Relaxed structures: Im-3m Li(100) on Pnma ZrPtGe(001)

11 cells of Li(100) on 5 of ZrPtGe(001), with [02-1] along [1-10]; the film is strained by +2.1% and −2.0% in the plane and +0.1% along its normal. The learned potential PET-MAD placed the film on the substrate, for up to three pairs of terminations. DFT then relaxed up to 6 Å on each side of the interface, with the rest of the substrate held and the rest of the film rigid, and the same atoms of each slab alone.

The interface (Ge30Li77Pt30Zr30), relaxed in r2SCAN+rVV10:
167
Lattice="3.9774 6.6766 0 -15.9098 6.6766 0 0 0 34.56" pbc="T T F"
Ge -2.985 1.614 6.525
Ge -14.917 8.29 6.525
Ge -10.94 8.29 6.525
Ge -6.962 8.29 6.525
Ge -2.985 8.29 6.525
Zr -4.978 3.359 7.177
Zr -1 3.359 7.177
Zr -12.933 10.036 7.177
Zr -8.955 10.036 7.177
Zr -4.978 10.036 7.177
Zr -12.93 6.937 7.966
Zr -8.952 6.937 7.966
Zr -4.975 6.937 7.966
Zr -0.997 6.937 7.966
Zr 2.98 6.937 7.966
Ge -10.941 5.024 8.259
Ge -6.964 5.024 8.259
Ge -2.986 5.024 8.259
Ge 0.991 5.024 8.259
Ge -10.941 11.701 8.259
Pt -2.983 2.379 9.041
Pt 0.995 2.379 9.041
Pt -10.938 9.056 9.041
Pt -6.96 9.056 9.041
Pt -2.983 9.056 9.041
Pt -8.949 4.326 9.897
Pt -4.972 4.326 9.897
Pt -0.994 4.326 9.897
Pt -12.926 11.002 9.897
Pt -8.949 11.002 9.897
Ge -0.994 1.68 10.366
Ge -12.927 8.357 10.366
Ge -8.949 8.357 10.366
Ge -4.972 8.357 10.366
Ge -0.994 8.357 10.366
Zr -14.917 6.441 10.771
Zr -10.939 6.441 10.771
Zr -6.962 6.441 10.771
Zr -2.984 6.441 10.771
Zr 0.993 6.441 10.771
Zr -6.96 3.157 11.857
Zr -2.983 3.157 11.857
Zr 0.994 3.157 11.857
Zr -10.938 9.834 11.857
Zr -6.96 9.834 11.857
Ge 2.968 5.046 12.342
Ge -8.942 5.056 12.323
Ge -4.977 5.057 12.328
Ge -0.985 5.055 12.332
Ge -8.952 11.729 12.34
Pt -12.916 7.604 12.75
Pt -8.954 7.595 12.747
Pt -0.982 7.585 12.741
Pt -1.012 0.922 12.756
Pt -4.982 7.611 12.756
Pt -2.995 5.643 13.824
Pt -10.936 5.668 13.808
Pt -6.944 5.686 13.832
Pt -10.952 12.322 13.815
Pt 0.997 5.63 13.895
Ge -3.008 1.571 14.122
Ge -14.921 8.229 14.095
Ge -2.948 8.232 14.096
Ge -10.935 8.285 14.112
Ge -6.979 8.282 14.122
Zr -1.015 3.487 14.598
Zr -4.915 10.163 14.574
Zr -4.957 3.556 14.664
Zr -13.025 10.176 14.672
Zr -8.945 10.194 14.65
Zr -0.99 6.825 15.748
Zr -12.904 6.854 15.693
Zr -4.973 6.949 15.765
Zr -8.953 6.955 15.773
Zr 2.952 6.989 15.815
Ge -10.702 4.771 16.23
Ge -11.132 11.429 16.236
Ge -7.126 4.764 16.275
Ge -2.806 4.766 16.336
Ge 0.833 4.665 16.418
Pt 1.028 2.051 16.537
Pt -3.217 2.195 16.534
Pt -10.974 8.873 16.521
Pt -6.945 8.885 16.541
Pt -2.708 8.851 16.487
Pt -8.942 11.319 17.306
Pt -4.97 4.804 17.47
Li -1.099 2.961 17.553
Li -4.816 9.523 17.582
Pt 2.847 5.031 17.826
Li -11.073 6.688 18.037
Li -6.815 6.679 18.008
Li 0.989 6.81 18.019
Pt -8.91 5.331 18.122
Li -14.68 6.528 18.085
Li -3.113 6.812 18.068
Pt -1.016 5.364 18.227
Li -8.931 8.822 18.152
Li -12.867 8.76 18.277
Li -0.976 8.337 18.517
Li -6.981 10.705 18.645
Li -6.742 3.503 18.713
Li 1.017 3.355 18.82
Li -10.884 10.53 18.788
Li -3.08 3.776 18.961
Li -0.82 0.759 19.062
Li -6.283 8.579 19.494
Li -12.705 5.673 19.843
Li -4.731 6.088 19.821
Li -9.311 7.113 19.989
Li 0.857 5.509 20.05
Li -7.384 5.296 20.184
Li -12.674 11.474 20.571
Li -1.866 6.054 20.695
Li -0.739 3.144 21.017
Li -9.892 4.806 20.973
Li -11.762 8.445 21.105
Li -3.931 8.923 21.136
Li -8.825 9.962 21.131
Li -3.295 1.397 21.164
Li -5.095 3.898 21.248
Li -14.695 6.991 21.236
Li -6.883 7.37 21.781
Li -0.989 0.544 23.016
Li -2.797 3.579 23.016
Li -7.497 4.793 23.016
Li 0.096 5.4 23.016
Li -12.198 6.007 23.016
Li -4.604 6.614 23.016
Li -9.305 7.827 23.016
Li -1.712 8.434 23.016
Li -14.006 9.041 23.016
Li -6.412 9.648 23.016
Li -11.113 10.862 23.016
Li -0.448 2.976 24.701
Li -5.149 4.189 24.701
Li 2.444 4.797 24.701
Li -9.849 5.404 24.701
Li -2.256 6.01 24.701
Li -14.55 6.617 24.701
Li -6.957 7.224 24.701
Li 0.636 7.831 24.701
Li -11.657 8.438 24.701
Li -4.064 9.045 24.701
Li -8.765 10.259 24.701
Li -0.991 0.553 26.376
Li -2.799 3.588 26.376
Li -7.5 4.802 26.376
Li 0.093 5.409 26.376
Li -12.2 6.016 26.376
Li -4.607 6.623 26.376
Li -9.308 7.837 26.376
Li -1.715 8.444 26.376
Li -14.008 9.051 26.376
Li -6.415 9.658 26.376
Li -11.116 10.871 26.376
Li -0.453 2.982 28.224
Li -5.153 4.196 28.224
Li 2.44 4.803 28.224
Li -9.854 5.41 28.224
Li -2.261 6.017 28.224
Li -14.555 6.624 28.224
Li -6.961 7.231 28.224
Li 0.632 7.838 28.224
Li -11.662 8.445 28.224
Li -4.069 9.052 28.224
Li -8.769 10.266 28.224

The strained slab of Im-3m Li(100) alone (Li77), relaxed in r2SCAN+rVV10:
77
Lattice="3.9774 6.6766 0 -15.9098 6.6766 0 0 0 24" pbc="T T F"
Li -0.464 2.98 6.79
Li -5.165 4.194 6.79
Li 2.428 4.801 6.79
Li -9.866 5.408 6.79
Li -2.272 6.015 6.79
Li -14.566 6.622 6.79
Li -6.973 7.229 6.79
Li 0.62 7.836 6.79
Li -11.673 8.443 6.79
Li -4.08 9.05 6.79
Li -8.781 10.264 6.79
Li -1.003 0.55 8.639
Li -2.811 3.585 8.639
Li -7.512 4.799 8.639
Li 0.082 5.406 8.639
Li -12.212 6.013 8.639
Li -4.619 6.62 8.639
Li -9.32 7.834 8.639
Li -1.726 8.441 8.639
Li -14.02 9.048 8.639
Li -6.427 9.655 8.639
Li -11.128 10.869 8.639
Li -0.46 2.973 10.315
Li -5.16 4.187 10.315
Li 2.433 4.794 10.315
Li -9.861 5.401 10.315
Li -2.268 6.008 10.315
Li -14.562 6.615 10.315
Li -6.968 7.222 10.315
Li 0.625 7.829 10.315
Li -11.669 8.436 10.315
Li -4.075 9.043 10.315
Li -8.776 10.257 10.315
Li -1.001 0.542 12.001
Li -2.809 3.577 12.001
Li -7.509 4.791 12.001
Li 0.084 5.398 12.001
Li -12.21 6.005 12.001
Li -4.617 6.612 12.001
Li -9.317 7.826 12.001
Li -1.724 8.433 12.001
Li -14.018 9.039 12.001
Li -6.424 9.646 12.001
Li -11.125 10.86 12.001
Li -0.46 2.974 13.686
Li -5.161 4.188 13.686
Li 2.433 4.795 13.686
Li -9.861 5.402 13.686
Li -2.268 6.008 13.686
Li -14.562 6.615 13.686
Li -6.969 7.222 13.686
Li 0.624 7.829 13.686
Li -11.669 8.436 13.686
Li -4.076 9.043 13.686
Li -8.777 10.257 13.686
Li -1.003 0.551 15.361
Li -2.811 3.586 15.361
Li -7.512 4.8 15.361
Li 0.081 5.407 15.361
Li -12.213 6.014 15.361
Li -4.619 6.621 15.361
Li -9.32 7.835 15.361
Li -1.727 8.442 15.361
Li -14.021 9.049 15.361
Li -6.427 9.656 15.361
Li -11.128 10.87 15.361
Li -0.465 2.981 17.21
Li -5.165 4.194 17.21
Li 2.428 4.801 17.21
Li -9.866 5.408 17.21
Li -2.273 6.015 17.21
Li -14.567 6.622 17.21
Li -6.973 7.229 17.21
Li 0.62 7.836 17.21
Li -11.674 8.443 17.21
Li -4.081 9.05 17.21
Li -8.781 10.264 17.21

The interface (Ge30Li77Pt30Zr30), relaxed in r2SCAN+rVV10:
167
Lattice="3.9774 6.6766 0 -15.9098 6.6766 0 0 0 34.56" pbc="T T F"
Ge -2.988 1.685 6.592
Ge 0.989 1.685 6.592
Pt -10.938 5.768 6.589
Pt -6.961 5.768 6.589
Pt -2.983 5.768 6.589
Pt 0.994 5.768 6.589
Ge -10.943 8.362 6.592
Ge -6.966 8.362 6.592
Ge -2.988 8.362 6.592
Pt -10.938 12.445 6.589
Zr -4.977 3.506 7.252
Zr -0.999 3.507 7.252
Zr -12.932 10.183 7.252
Zr -8.954 10.183 7.252
Zr -4.977 10.183 7.252
Zr -12.931 6.96 8.146
Zr -8.954 6.96 8.146
Zr -4.976 6.96 8.146
Zr -0.999 6.96 8.146
Zr 2.979 6.96 8.146
Ge -10.94 4.923 8.847
Ge -6.962 4.923 8.847
Ge -2.985 4.923 8.847
Ge 0.992 4.923 8.847
Ge -10.94 11.599 8.847
Pt -2.983 2.353 9.176
Pt 0.994 2.353 9.176
Pt -10.938 9.03 9.176
Pt -6.961 9.03 9.176
Pt -2.983 9.03 9.176
Pt -8.949 4.282 10.182
Pt -4.971 4.282 10.182
Pt -0.994 4.282 10.182
Pt -12.926 10.959 10.182
Pt -8.949 10.959 10.182
Ge -0.995 1.703 10.602
Ge -12.927 8.379 10.602
Ge -8.95 8.379 10.602
Ge -4.972 8.379 10.602
Ge -0.995 8.379 10.602
Zr -14.916 6.505 11.084
Zr -10.939 6.505 11.084
Zr -6.962 6.505 11.084
Zr -2.984 6.505 11.084
Zr 0.993 6.505 11.084
Zr -2.979 3.144 12.136
Zr 1 3.146 12.127
Zr -6.963 3.15 12.127
Zr -10.935 9.82 12.129
Zr -6.96 9.815 12.139
Ge -8.954 5.037 12.601
Ge -4.969 5.026 12.595
Ge -0.989 5.047 12.564
Ge 2.991 5.032 12.599
Ge -8.949 11.727 12.562
Pt -1 0.975 13.046
Pt -12.935 7.646 13.036
Pt -4.973 7.632 13.027
Pt -8.942 7.652 13.049
Pt -1.009 7.65 13.032
Pt -10.95 5.705 14.012
Pt -6.956 5.701 14.002
Pt -2.971 5.707 14.008
Pt 1.001 5.721 13.975
Pt -10.933 12.382 14.01
Ge -10.948 8.3 14.447
Ge -2.996 8.332 14.434
Ge -2.992 1.624 14.463
Ge -14.915 8.3 14.451
Ge -6.949 8.29 14.478
Zr -0.988 3.546 14.884
Zr -8.956 10.245 14.888
Zr -4.933 3.529 14.968
Zr -12.929 10.192 14.975
Zr -5.008 10.2 14.966
Zr -12.933 6.82 15.904
Zr -4.929 6.79 15.864
Zr -1.028 6.837 15.862
Zr -8.969 6.883 15.92
Zr 2.97 6.888 15.936
Ge -6.976 4.907 16.431
Ge 0.976 4.929 16.392
Ge -10.905 4.894 16.484
Ge -2.958 4.891 16.5
Ge -10.954 11.601 16.476
Pt -2.644 2.336 16.9
Pt 0.828 2.328 16.89
Pt -10.704 9.043 16.858
Pt -7.394 8.985 16.901
Pt -2.848 9.021 16.852
Li -8.92 10.994 17.805
Li -0.851 4.219 17.884
Li -5.091 4.521 17.928
Li -13.057 11.124 17.851
Li -5.112 8.821 17.953
Li -8.806 4.64 18.109
Li -2.877 6.76 18.248
Li -12.783 8.609 18.234
Li -10.896 6.697 18.264
Li -14.912 6.761 18.305
Li -0.713 8.599 18.287
Li -7.025 6.75 18.355
Li 0.916 6.513 18.456
Li -1.121 1.642 18.864
Li -9.189 8.488 18.91
Li -2.971 3.921 19.308
Li -10.982 10.718 19.253
Li -2.806 9.465 19.419
Li -7.013 10.114 19.412
Li 1.182 2.968 19.518
Li -4.831 7.168 20.04
Li -12.753 6.264 20.114
Li 2.299 5.361 20.999
Li -3.563 1.624 21.075
Li -9.94 5.932 21.087
Li -2.223 6.516 21.089
Li -5.423 4.667 21.197
Li -11.939 8.891 21.169
Li -15.121 7.188 21.27
Li -7.379 7.744 21.271
Li -0.82 3.622 21.375
Li -4.615 9.75 21.39
Li -9.083 10.608 21.466
Li -1.317 1.072 23.034
Li 1.576 2.893 23.034
Li -3.124 4.107 23.034
Li -7.825 5.321 23.034
Li -0.232 5.928 23.034
Li -12.526 6.535 23.034
Li -4.932 7.142 23.034
Li -9.633 8.356 23.034
Li -2.04 8.963 23.034
Li -6.74 10.177 23.034
Li -11.441 11.391 23.034
Li -3.669 1.683 24.719
Li -0.776 3.504 24.719
Li -5.477 4.718 24.719
Li 2.117 5.325 24.719
Li -10.177 5.932 24.719
Li -2.584 6.539 24.719
Li -14.878 7.146 24.719
Li -7.285 7.753 24.719
Li -11.985 8.967 24.719
Li -4.392 9.574 24.719
Li -9.092 10.787 24.719
Li -1.319 1.082 26.394
Li 1.573 2.902 26.394
Li -3.127 4.116 26.394
Li -7.828 5.33 26.394
Li -0.234 5.937 26.394
Li -12.528 6.544 26.394
Li -4.935 7.151 26.394
Li -9.636 8.365 26.394
Li -2.042 8.972 26.394
Li -6.743 10.186 26.394
Li -11.444 11.4 26.394
Li -3.673 1.69 28.242
Li -0.781 3.511 28.242
Li -5.481 4.725 28.242
Li 2.112 5.332 28.242
Li -10.182 5.939 28.242
Li -2.588 6.546 28.242
Li -14.882 7.153 28.242
Li -7.289 7.76 28.242
Li -11.99 8.974 28.242
Li -4.396 9.581 28.242
Li -9.097 10.794 28.242

The interface (Ge30Li77Pt30Zr30), relaxed in r2SCAN+rVV10:
167
Lattice="3.9774 6.6766 0 -15.9098 6.6766 0 0 0 35.84" pbc="T T F"
Pt -0.994 0.665 6.965
Pt -12.926 7.341 6.965
Pt -8.949 7.341 6.965
Pt -4.971 7.341 6.965
Pt -0.994 7.341 6.965
Ge -2.983 1.848 7.57
Ge 0.994 1.848 7.57
Ge -10.938 8.525 7.57
Ge -6.961 8.525 7.57
Ge -2.983 8.525 7.57
Pt -10.937 5.584 7.768
Pt -6.96 5.584 7.768
Pt -2.982 5.584 7.768
Pt 0.995 5.584 7.768
Pt -10.937 12.261 7.768
Zr -4.971 3.595 8.351
Zr -0.993 3.595 8.351
Zr -12.926 10.271 8.351
Zr -8.948 10.271 8.351
Zr -4.971 10.271 8.351
Zr -12.928 6.786 9.504
Zr -8.951 6.786 9.504
Zr -4.974 6.786 9.504
Zr -0.996 6.786 9.504
Zr 2.981 6.786 9.504
Ge -10.938 4.817 10.075
Ge -6.96 4.817 10.075
Ge -2.983 4.817 10.075
Ge 0.995 4.817 10.075
Ge -10.938 11.493 10.075
Pt -2.979 2.219 10.209
Pt 0.998 2.219 10.209
Pt -10.934 8.895 10.209
Pt -6.957 8.895 10.209
Pt -2.979 8.895 10.209
Pt -8.947 4.268 11.406
Pt -4.97 4.268 11.406
Pt -0.992 4.268 11.406
Pt -12.925 10.945 11.406
Pt -8.947 10.945 11.406
Ge -0.993 1.726 11.793
Ge -12.925 8.402 11.793
Ge -8.948 8.402 11.793
Ge -4.97 8.402 11.793
Ge -0.993 8.402 11.793
Zr -14.911 6.493 12.3
Zr -10.935 6.49 12.305
Zr -6.956 6.493 12.302
Zr -2.979 6.495 12.298
Zr 0.999 6.493 12.297
Zr -10.933 9.761 13.35
Zr -6.952 3.085 13.358
Zr -2.979 3.087 13.353
Zr 0.998 3.079 13.36
Zr -6.956 9.759 13.36
Ge -8.938 5.004 13.795
Ge -4.965 5.011 13.785
Ge -0.99 5.006 13.787
Ge -12.92 11.682 13.784
Ge -8.945 11.679 13.795
Pt -0.997 0.967 14.242
Pt -12.93 7.641 14.243
Pt -8.945 7.645 14.24
Pt -4.97 7.649 14.247
Pt -0.993 7.646 14.24
Pt -10.928 5.681 15.171
Pt -6.946 5.694 15.172
Pt -2.976 5.7 15.156
Pt 1.003 5.688 15.152
Pt -10.934 12.369 15.162
Ge -2.988 1.612 15.781
Ge -14.922 8.28 15.802
Ge -10.936 8.286 15.772
Ge -6.959 8.3 15.799
Ge -2.971 8.288 15.791
Zr -4.969 3.545 16.112
Zr -1.002 3.523 16.11
Zr -12.927 10.199 16.102
Zr -8.961 10.214 16.133
Zr -4.958 10.204 16.123
Zr -8.943 6.759 17.028
Zr -12.92 6.769 17.052
Zr -4.964 6.779 17.066
Zr -0.971 6.753 17.052
Zr 2.962 6.767 17.07
Ge 0.998 4.843 17.562
Ge -10.938 4.861 17.629
Ge -6.933 4.898 17.637
Ge -2.966 4.893 17.581
Ge -10.967 11.576 17.601
Li -3.017 2.357 18.241
Li -10.952 9.035 18.227
Li 1 2.293 18.315
Li -6.992 8.993 18.298
Li -2.91 8.954 18.268
Li -8.873 4.233 19.06
Li -0.985 4.335 19.114
Li -4.876 4.407 19.133
Li -9.034 11.227 19.141
Li -12.956 10.838 19.184
Li -10.684 6.481 19.58
Li 1.126 6.157 19.709
Li -2.931 6.235 19.851
Li -7.257 6.393 19.903
Li -11.147 12.982 19.869
Li -1.176 1.795 20.242
Li -12.72 7.976 20.303
Li -0.691 7.971 20.272
Li -4.958 8.301 20.341
Li -9.09 8.737 20.259
Li -6.903 10.84 20.83
Li -6.527 3.35 20.868
Li -3.346 3.267 21.84
Li -11.545 10.263 21.861
Li 1.109 2.082 21.98
Li -0.625 4.941 22.004
Li -13.008 5.507 22.084
Li -5.263 5.883 22.089
Li 2.444 6.412 22.152
Li -10.06 7.073 22.244
Li -8.433 4.413 22.264
Li -7.102 8.693 22.322
Li -2.573 7.677 22.362
Li -1.164 2.354 23.882
Li -5.864 3.568 23.882
Li 1.729 4.175 23.882
Li -10.565 4.782 23.882
Li -2.972 5.389 23.882
Li -7.672 6.603 23.882
Li -0.079 7.21 23.882
Li -12.373 7.817 23.882
Li -4.78 8.424 23.882
Li -9.48 9.637 23.882
Li -11.288 12.672 23.882
Li -3.516 2.965 25.567
Li -8.217 4.179 25.567
Li -0.624 4.786 25.567
Li -5.324 6 25.567
Li 2.269 6.607 25.567
Li -10.025 7.213 25.567
Li -2.431 7.82 25.567
Li -14.725 8.427 25.567
Li -7.132 9.034 25.567
Li -11.833 10.248 25.567
Li -8.94 12.069 25.567
Li -1.167 2.363 27.242
Li -5.867 3.577 27.242
Li 1.726 4.184 27.242
Li -10.568 4.791 27.242
Li -2.975 5.398 27.242
Li -7.675 6.612 27.242
Li -0.082 7.219 27.242
Li -12.376 7.826 27.242
Li -4.782 8.433 27.242
Li -9.483 9.647 27.242
Li -11.291 12.681 27.242
Li -3.521 2.972 29.091
Li -8.221 4.186 29.091
Li -0.628 4.793 29.091
Li -5.329 6.006 29.091
Li 2.265 6.613 29.091
Li -10.029 7.22 29.091
Li -2.436 7.827 29.091
Li -14.73 8.434 29.091
Li -7.137 9.041 29.091
Li -11.837 10.255 29.091
Li -8.944 12.076 29.091
